Relaxed structures: amorphous Si60N40 at 2.467 g/cm³

A learned potential made each cell by melting and quenching, and DFT then relaxed it at 0 K.

A cell of the glass, at a fixed density (40 N and 60 Si atoms), relaxed in r2SCAN+rVV10:
100
Lattice="11.476 0 0 0 11.476 0 0 0 11.476" pbc="T T T"
Si 4.429 1.574 0.238
Si 5.202 8.852 0.415
Si 7.74 8.651 0.942
N 0.803 10.302 0.998
N 0.69 1.741 1.104
N 0.722 7.478 1.097
N 0.898 4.619 1.162
Si 7.148 10.95 1.401
Si 5.816 5.153 1.474
Si 8.046 1.707 1.607
Si 0.87 0.27 1.993
N 4.585 1.955 1.971
Si 0.834 8.92 2.036
Si 0.804 3.136 2.084
Si 0.824 6.042 2.092
Si 6.064 7.87 2.433
Si 5.953 3 2.537
N 2.422 0.312 2.801
N 10.945 0.21 3.073
Si 9.843 1.574 3.137
Si 3.3 1.804 3.14
N 10.861 3.045 3.13
N 2.231 3.185 3.109
N 2.243 8.954 3.106
N 10.872 5.927 3.151
N 2.169 6.088 3.19
N 10.947 8.839 3.169
Si 5.692 10.247 3.216
Si 3.222 10.371 3.519
Si 10.786 4.427 4.136
Si 10.756 7.371 4.069
Si 2.37 7.537 4.139
Si 10.748 10.325 4.119
Si 2.34 4.583 4.17
N 8.805 1.338 4.548
N 4.182 1.858 4.644
N 6.251 11.12 4.686
Si 5.012 3.407 4.863
N 9.184 10.095 4.9
N 9.338 4.304 5.124
N 0.816 4.614 5.068
N 9.403 7.242 5.135
N 3.781 4.663 5.198
N 3.613 7.541 5.188
N 3.379 10.798 5.204
Si 7.974 11.36 5.242
N 0.695 7.433 5.289
N 0.522 10.255 5.293
Si 4.755 0.396 5.438
Si 8.883 2.612 5.756
Si 9.187 8.733 6.002
Si 9.277 5.789 6.117
Si 1.885 10.992 6.141
Si 0.718 5.826 6.289
Si 3.697 6.295 6.277
Si 0.563 8.906 6.385
Si 1.389 1.762 6.565
Si 6.64 2.939 6.586
N 7.808 8.822 7.008
N 10.708 5.561 7.144
N 2.116 6.017 7.219
N 7.922 6.02 7.177
N 10.528 8.746 7.175
Si 10.59 1.921 7.333
N 1.812 9.605 7.309
Si 5.15 1.341 7.563
Si 7.768 10.502 7.616
Si 7.78 4.437 7.963
Si 10.21 4.094 8.076
Si 7.687 7.47 8.093
Si 4.625 7.822 8.121
N 4.503 9.617 8.225
Si 3 2.166 8.269
Si 2.809 9.469 8.708
N 9.157 10.571 8.743
Si 5.688 10.824 8.695
Si 10.048 9.041 8.825
N 6.151 7.423 8.874
Si 2.277 6.269 8.951
N 3.133 7.762 9.074
Si 9.792 0.62 9.292
N 8.927 7.774 9.293
Si 3.028 4.151 9.651
N 2.246 10.567 9.965
Si 7.062 3.855 10.061
N 0.95 6.257 10.128
N 11.346 8.942 10.053
Si 2.666 0.853 10.19
Si 10.602 3.503 10.291
N 11.12 0.228 10.357
Si 6.195 7.33 10.597
Si 0.652 10.349 10.7
Si 0.556 1.658 10.801
Si 8.617 2.218 10.794
Si 0.995 4.661 10.89
Si 4.903 3.808 10.99
Si 9.099 7.254 10.984
Si 11.462 7.428 10.965
Si 5.651 11.104 11.104
Si 7.548 5.612 11.459

A cell of the glass, at a fixed density (40 N and 60 Si atoms), relaxed in r2SCAN+rVV10:
100
Lattice="11.476 0 0 0 11.476 0 0 0 11.476" pbc="T T T"
Si 1.613 2.281 0.335
Si 9.827 3.048 0.358
N 2.733 9.578 0.402
Si 3.962 2.922 0.523
Si 11.105 5.144 0.499
N 7.451 6.765 0.57
Si 9.036 7.522 0.705
N 5.006 8.05 0.663
N 0.022 9.848 0.842
Si 1.553 10.724 0.938
Si 7.463 2.81 1.205
N 10.139 6.351 1.322
Si 3.64 8.642 1.507
Si 6.07 7.005 1.59
Si 3.232 5.776 1.681
N 9.146 8.782 1.931
Si 5.477 3.922 2.022
N 5.04 5.635 2.059
N 2.712 7.374 2.241
Si 11.263 2.487 2.253
Si 0.988 4.535 2.328
Si 10.746 9.457 2.34
N 1.938 11.239 2.529
N 4.245 9.522 2.851
Si 10.561 6.644 2.965
N 6.59 7.9 2.96
N 0.046 8.092 3.106
Si 8.227 8.275 3.327
Si 0.644 0.617 3.355
Si 6.496 2.208 3.372
N 10.797 10.88 3.376
N 0.018 5.351 3.578
Si 1.668 7.87 3.609
Si 3.08 10.503 3.614
N 9.122 6.889 3.909
Si 5.379 8.696 3.917
N 3.868 0.244 4.544
N 2.131 9.341 4.5
N 6.169 10.095 4.618
Si 5.609 0.277 4.667
Si 9.928 2.301 4.676
Si 9.728 11.369 4.683
N 1.895 6.656 4.806
N 1.262 1.311 4.889
Si 7.879 9.91 4.913
N 4.77 7.426 4.95
Si 0.672 5.499 5.188
Si 7.725 2.877 5.286
Si 9.209 6.506 5.58
Si 2.759 0.947 5.69
Si 3.265 6.928 5.73
Si 0.474 2.616 5.921
N 1.302 4.104 5.874
N 10.89 6.37 6.105
Si 1.864 9.449 6.22
Si 5.556 6.488 6.293
Si 7.591 5.004 6.358
N 4.04 5.555 6.476
Si 6.703 1.118 6.632
N 3.428 2.285 6.585
Si 8.6 8.578 6.725
Si 10.33 10.328 6.725
N 2.448 11.037 6.726
N 0.224 9.183 6.77
N 2.798 8.13 6.912
Si 3.405 4.069 7.201
Si 10.786 7.743 7.172
N 5.574 7.835 7.456
Si 4.757 1.875 7.658
Si 4.071 8.579 7.98
N 4.824 3.489 8.231
Si 6.896 8.647 8.243
Si 3.33 10.777 8.192
Si 7.299 11.031 8.435
Si 0.588 2.348 8.538
Si 8.156 4.356 8.637
N 4.338 0.574 8.754
Si 9.65 11.444 8.77
Si 2.054 4.532 9.159
N 2.089 10.404 9.341
Si 9.827 2.462 9.382
Si 9.852 6.923 9.372
Si 5.989 3.818 9.462
N 8.381 5.943 9.473
Si 0.912 0.163 9.74
N 3.811 8.235 9.691
N 10.873 10.678 9.808
N 6.633 8.133 9.883
Si 0.507 6.251 10.041
Si 5.559 11.419 9.953
N 5.581 5.338 10.285
N 0.882 8.049 10.255
Si 2.363 8.963 10.27
Si 6.943 6.481 10.39
Si 5.218 8.838 10.598
N 9.647 8.147 10.661
Si 11.034 9.193 10.755
Si 3.816 5.033 10.869
Si 5.923 2.01 11.074
N 1.416 0.608 11.36

A cell of the glass, at a fixed density (40 N and 60 Si atoms), relaxed in r2SCAN+rVV10:
100
Lattice="11.476 0 0 0 11.476 0 0 0 11.476" pbc="T T T"
N 5.437 4.402 0.079
N 7.031 6.665 0.104
N 1.47 0.669 0.181
Si 5.847 2.723 0.354
N 10.883 2.683 0.456
Si 8.684 6.618 0.522
N 9.072 4.93 0.618
Si 3.974 7.309 0.568
N 4.063 10.753 0.58
N 7.661 2.452 0.729
Si 7.759 10.151 0.685
N 0.527 9.64 0.817
Si 6.083 5.583 1.178
N 0.2 6.765 1.316
N 2.821 8.279 1.322
Si 0.931 11.206 1.539
N 5.117 1.92 1.594
Si 1.137 8.186 1.604
Si 8.28 3.865 1.686
Si 8.127 0.884 1.762
N 5.011 6.747 1.842
Si 10.232 1.91 1.863
Si 3.485 9.791 1.913
N 9.057 7.274 2.087
N 6.991 4.75 2.41
N 11.308 0.708 2.478
Si 7.995 8.593 2.535
Si 10.664 6.968 2.729
N 2.153 10.595 2.669
N 9.481 3.262 2.767
N 4.793 9.34 2.938
Si 5.299 1.398 3.126
Si 5.703 7.845 3.082
N 0.609 8.192 3.292
Si 1.138 9.844 3.933
Si 10.84 11.276 3.94
N 10.547 5.798 3.978
Si 5.261 10.614 4.061
Si 9.578 4.34 4.158
Si 7.137 4.742 4.244
Si 9.192 9.653 4.194
Si 7.763 1.144 4.495
Si 1.759 7.447 4.831
Si 5.918 2.604 5.024
Si 6.21 6.743 5.301
Si 7.264 10.423 5.263
N 10.921 0.655 5.462
N 10.255 3.451 5.462
Si 11.158 6.487 5.565
Si 2.293 3.865 5.672
Si 9.674 1.837 5.767
Si 3.939 10.57 5.977
Si 10.116 8.548 6.106
Si 1.781 9.623 6.13
Si 0.051 4.285 6.386
Si 7.852 8.245 6.378
Si 0.572 0.091 6.74
Si 4.631 1.249 6.876
Si 2.32 1.895 7.007
N 9.177 1.785 7.445
Si 4.942 6.575 7.468
Si 4.82 9.038 7.458
Si 3.139 4.957 7.624
N 11.215 3.81 8.043
Si 6.57 10.385 8.309
Si 8.463 0.421 8.433
Si 10.159 2.589 8.619
N 1.825 5.669 8.638
Si 7.806 8.511 8.742
Si 10.694 11.249 8.73
N 3.904 3.955 8.966
Si 2.831 2.579 9.178
N 5.545 6.161 9.152
Si 5.173 1.081 9.311
Si 0.756 4.477 9.284
Si 3.547 8.886 9.396
N 11.059 1.32 9.499
Si 2.359 6.903 9.72
N 5.635 10.948 9.733
N 9.112 3.261 9.85
N 10.852 9.902 9.825
N 3.614 1.285 10.033
N 2.362 10.06 10.024
N 1.509 3.139 10.133
Si 4.589 5.027 10.137
Si 6.323 7.373 10.131
N 6.194 2.16 10.203
Si 7.919 2.064 10.286
Si 9.38 9.068 10.327
N 0.978 7.676 10.399
N 11.202 5.138 10.464
Si 0.835 9.398 10.584
Si 0.526 1.896 10.84
N 4.901 8.437 10.815
Si 2.917 0.007 10.928
N 3.407 6.118 10.93
N 9.727 7.458 10.923
Si 10.072 4.017 11.09
Si 11.258 6.703 11.12
Si 5.511 10.135 11.256

A cell of the glass, at a fixed density (40 N and 60 Si atoms), relaxed in r2SCAN+rVV10:
100
Lattice="11.476 0 0 0 11.476 0 0 0 11.476" pbc="T T T"
Si 1.393 8.16 0.115
N 6.351 10.699 0.175
N 10.731 5.651 0.295
Si 4.725 10.006 0.361
Si 11.131 9.974 0.534
N 3.623 11.32 0.854
N 0.78 11.35 0.953
Si 7.445 0.241 1.112
Si 7.884 4.455 1.056
N 1.774 4.726 1.325
Si 2.13 2.971 1.408
N 4.49 8.659 1.533
Si 9.877 5.582 1.798
Si 5.877 7.615 1.93
N 3.67 2.42 2.013
Si 2.762 8.402 2.124
Si 9.425 10.678 2.226
Si 4.151 0.712 2.326
Si 0.436 0.601 2.506
Si 6.174 5.224 2.476
N 1.078 2.211 2.571
N 10.207 0.688 2.787
Si 6.38 1.364 2.848
Si 4.985 3.241 2.786
Si 1.405 5.529 2.871
N 11.107 5.555 3.011
N 2.353 7.022 3.252
Si 8.703 6.914 3.432
Si 2.388 10.118 3.8
N 3.762 11.248 3.804
N 1.046 11.215 3.937
Si 0.886 2.965 4.137
Si 6.642 7.937 4.144
Si 9.409 9.031 4.114
N 1.688 4.488 4.223
Si 9.795 1.562 4.268
N 10.586 3.135 4.294
Si 10.359 4.855 4.516
N 8.723 5.487 4.585
Si 6.949 5.147 4.767
Si 7.577 0.907 4.858
Si 4.882 2.7 5.061
Si 2.325 7.351 5.052
Si 4.783 0.067 5.215
N 2.322 9.105 5.238
Si 6.987 10.055 5.264
N 6.228 6.695 5.376
Si 0.802 0.492 5.545
N 1.519 2.08 5.499
N 10.58 0.759 5.611
N 6.273 3.754 5.64
Si 0.923 5.41 5.606
N 3.454 6.941 6.336
N 3.915 3.169 6.435
Si 9.17 9.496 6.418
N 7.875 1.134 6.6
N 4.26 10.608 6.65
Si 5.165 6.861 6.743
Si 9.47 0.282 6.844
Si 2.242 2.963 6.843
Si 2.65 9.892 6.791
N 1.386 4.49 7.041
N 1.509 11.218 6.968
Si 5.395 3.795 7.155
Si 5.778 9.962 7.343
N 5.217 5.391 7.7
N 5.493 8.277 7.826
Si 2.578 7.06 7.907
Si 7.103 1.27 8.176
N 2.482 8.824 8.179
N 5.946 2.626 8.348
Si 10.17 8.614 8.264
N 2.036 2.203 8.439
Si 0.893 5.485 8.423
Si 1.326 0.588 8.535
Si 10.192 6.317 8.463
N 6.57 11.01 8.611
Si 10.426 0.701 8.946
Si 8.452 4.726 8.91
Si 4.152 5.58 9.096
Si 8.798 2.343 9.468
Si 5.398 8.132 9.584
N 3.957 3.934 9.786
Si 2.597 9.433 9.811
Si 2.354 3.196 9.873
N 2.089 11.142 9.859
Si 5.654 3.302 9.973
N 1.328 4.668 9.953
Si 9.686 10.218 10.025
N 5.147 6.513 10.118
Si 7.234 10.27 10.135
N 6.937 8.569 10.197
N 4.286 9.342 10.263
Si 6.657 5.52 10.458
Si 9.389 6.026 10.705
N 2.072 2.188 11.297
Si 2.16 0.407 11.447
Si 7.511 2.358 11.435
Si 0.973 5.579 11.435
Si 7.537 7.436 11.416

A cell of the glass, at a fixed density (40 N and 60 Si atoms), relaxed in r2SCAN+rVV10:
100
Lattice="11.476 0 0 0 11.476 0 0 0 11.476" pbc="T T T"
Si 4.529 2.343 0.022
Si 6.809 0.307 0.098
Si 1.596 1.556 0.377
Si 6.284 8.439 0.398
Si 9.291 10.389 0.524
Si 8.617 8.175 0.553
N 0.835 11.469 0.689
N 5.78 1.483 0.918
N 3.842 3.605 1.005
Si 2.68 6.872 1.025
N 8.215 0.151 1.084
Si 8.636 4.075 1.383
Si 10.928 4.79 1.65
N 10.411 10.037 1.825
Si 8.774 1.601 1.939
N 1.701 2.256 1.97
Si 5.557 7.161 2.246
N 10.475 1.404 2.325
Si 11.408 11.338 2.305
Si 0.613 6.831 2.394
N 3.835 6.801 2.353
Si 10.171 8.369 2.396
Si 6.026 2.278 2.516
Si 3.177 3.085 2.481
Si 0.123 2.758 2.613
Si 6.677 4.705 2.582
N 7.564 1.674 3.244
N 4.445 2.141 3.293
N 2.644 4.331 3.549
Si 3.145 6.036 3.749
N 1.501 6.728 3.931
N 0.384 11.248 4.008
Si 6.487 8.141 4.215
N 0.314 2.76 4.341
Si 8.922 8.17 4.517
Si 3.813 1.279 4.689
Si 7.917 1.021 4.876
Si 1.769 3.627 4.897
Si 3.879 10.412 4.916
Si 11.286 1.213 4.967
Si 6.487 4.695 4.998
Si 5.009 6.579 5.289
Si 7.079 10.241 5.258
N 9.64 0.756 5.439
N 8.766 9.619 5.442
N 2.842 2.46 5.603
Si 0.975 6.503 5.566
Si 0.962 10.651 5.618
N 4.857 0.499 5.805
N 2.387 9.744 5.78
Si 8.599 4.98 5.883
Si 10.101 6.716 5.938
N 1.354 4.862 6.02
N 0.899 0.763 6.26
Si 7.114 2.722 6.326
Si 9.632 10.701 6.453
Si 2.182 8.278 6.766
N 11.205 9.975 6.775
N 8.635 3.586 6.86
Si 2.109 1.716 6.997
Si 4.17 7.175 7.343
Si 5.012 0.865 7.458
Si 6.993 10.196 7.604
N 6.241 2.141 7.712
Si 3.863 4.893 7.697
Si 1.558 4.503 7.759
N 8.615 10.942 7.915
N 3.375 1.087 8.036
N 1.208 2.797 8.006
Si 0.338 8.957 8.126
Si 10.265 7.183 8.266
N 5.666 11.042 8.388
Si 9.4 3.454 8.453
Si 5.971 8.147 8.531
N 10.033 1.855 8.848
Si 11.142 5.129 8.991
Si 0.278 1.996 9.241
Si 9.002 0.481 9.334
Si 6.726 2.481 9.366
N 7.961 3.712 9.416
N 1.052 0.464 9.457
Si 2.8 0.485 9.538
Si 5.129 9.999 9.666
Si 4.657 4.744 9.825
N 3.403 10.342 9.798
N 0.736 9.372 9.885
N 7.468 1.043 10.085
Si 8.772 6.936 10.056
N 5.362 3.126 10.211
Si 6.223 6.601 10.308
Si 2.362 9.142 10.376
N 9.978 11.069 10.518
Si 0.217 10.91 10.58
Si 8.054 4.883 10.692
N 0.538 2.589 10.859
N 3.141 1.411 10.989
Si 0.611 4.325 11.089
N 6.062 10.162 11.185
N 2.969 8.083 11.395
Si 2.98 4.82 11.463

A cell of the glass, at a fixed density (40 N and 60 Si atoms), relaxed in r2SCAN+rVV10:
100
Lattice="11.476 0 0 0 11.476 0 0 0 11.476" pbc="T T T"
Si 2.174 3.451 0.058
N 8.184 2.38 0.151
Si 2.503 9.039 0.357
Si 2.128 6.547 0.546
Si 1.237 11.22 0.506
Si 6.911 11.254 0.746
Si 4.199 5.132 0.839
Si 7.536 8.414 0.91
Si 4.76 0.645 1.041
N 6.331 9.63 1.02
N 9.59 4.27 1.341
Si 4.587 9.814 1.305
Si 11.069 3.427 1.41
Si 7.071 6.201 1.474
Si 8.615 1.817 1.792
N 8.155 0.145 1.955
N 10.372 1.919 2.022
N 5.51 5.689 1.997
N 8.801 8.77 2.115
Si 3.242 3.551 2.285
Si 0.485 6.168 2.369
N 0.495 4.359 2.636
Si 11.465 0.777 2.703
N 8.231 5.976 2.78
Si 9.498 7.264 2.801
Si 8.825 4.321 2.937
N 4.319 9.391 2.947
N 7.769 2.877 2.962
Si 8.868 10.365 2.971
Si 4.206 1.546 3.076
N 10.554 10.845 3.363
N 3.481 4.709 3.707
Si 5.093 5.501 3.687
N 3.042 0.39 4.04
N 0.686 1.902 4.008
Si 6.259 2.652 3.985
Si 3.107 10.096 4.016
N 1.529 9.239 4.06
Si 0.14 3.607 4.184
N 9.938 4.151 4.315
Si 5.264 8.782 4.298
Si 1.186 7.448 4.421
N 5.147 7.036 4.545
Si 11.407 9.818 4.512
N 6.159 4.327 4.631
Si 10.263 7.559 4.982
Si 7.459 10.032 5.015
Si 2.011 1.394 5.078
Si 2.826 4.366 5.297
N 4.074 9.54 5.299
N 6.005 1.758 5.522
N 3.156 2.659 5.64
N 1.041 4.27 5.587
Si 9.569 5.261 5.618
Si 7.206 4.675 6.059
Si 4.875 6.644 6.246
N 3.404 5.714 6.279
N 1.211 0.725 6.523
Si 4.622 2.247 6.535
Si 8.827 8.696 6.517
Si 6.73 0.493 6.55
Si 1.969 6.752 6.704
Si 0.212 10.737 6.676
N 6.357 5.971 6.786
Si 3.863 9.466 6.953
N 10.295 4.813 7.15
Si 0.482 4.375 7.346
N 4.749 7.977 7.302
N 7.846 3.676 7.422
Si 7.515 7.037 7.481
Si 1.706 8.999 7.578
N 1.384 5.701 8.043
Si 5.184 10.961 8.124
Si 1.378 1.358 8.186
Si 7.26 2.196 8.235
Si 9.779 10.173 8.24
Si 9.027 4.646 8.337
N 0.51 2.941 8.423
Si 5.043 3.149 8.655
N 8.317 6.172 8.754
Si 3.698 1.223 8.933
Si 5.081 8.225 9.007
N 6.097 9.676 9.064
Si 2.332 6.125 9.561
Si 2.792 8.498 9.589
Si 7.706 9.832 9.711
N 9.581 3.994 9.849
N 5.733 6.784 9.76
Si 11.358 11.439 9.817
Si 10.969 2.893 9.888
Si 4.602 5.337 9.943
N 10.214 1.309 9.977
Si 8.46 1.352 10.215
Si 7.447 6.682 10.16
N 7.945 8.316 10.663
N 7.78 11.276 10.693
Si 2.968 1.234 11.18
N 0.369 3.281 11.361
Si 8.659 4.07 11.375
N 7.596 5.455 11.405
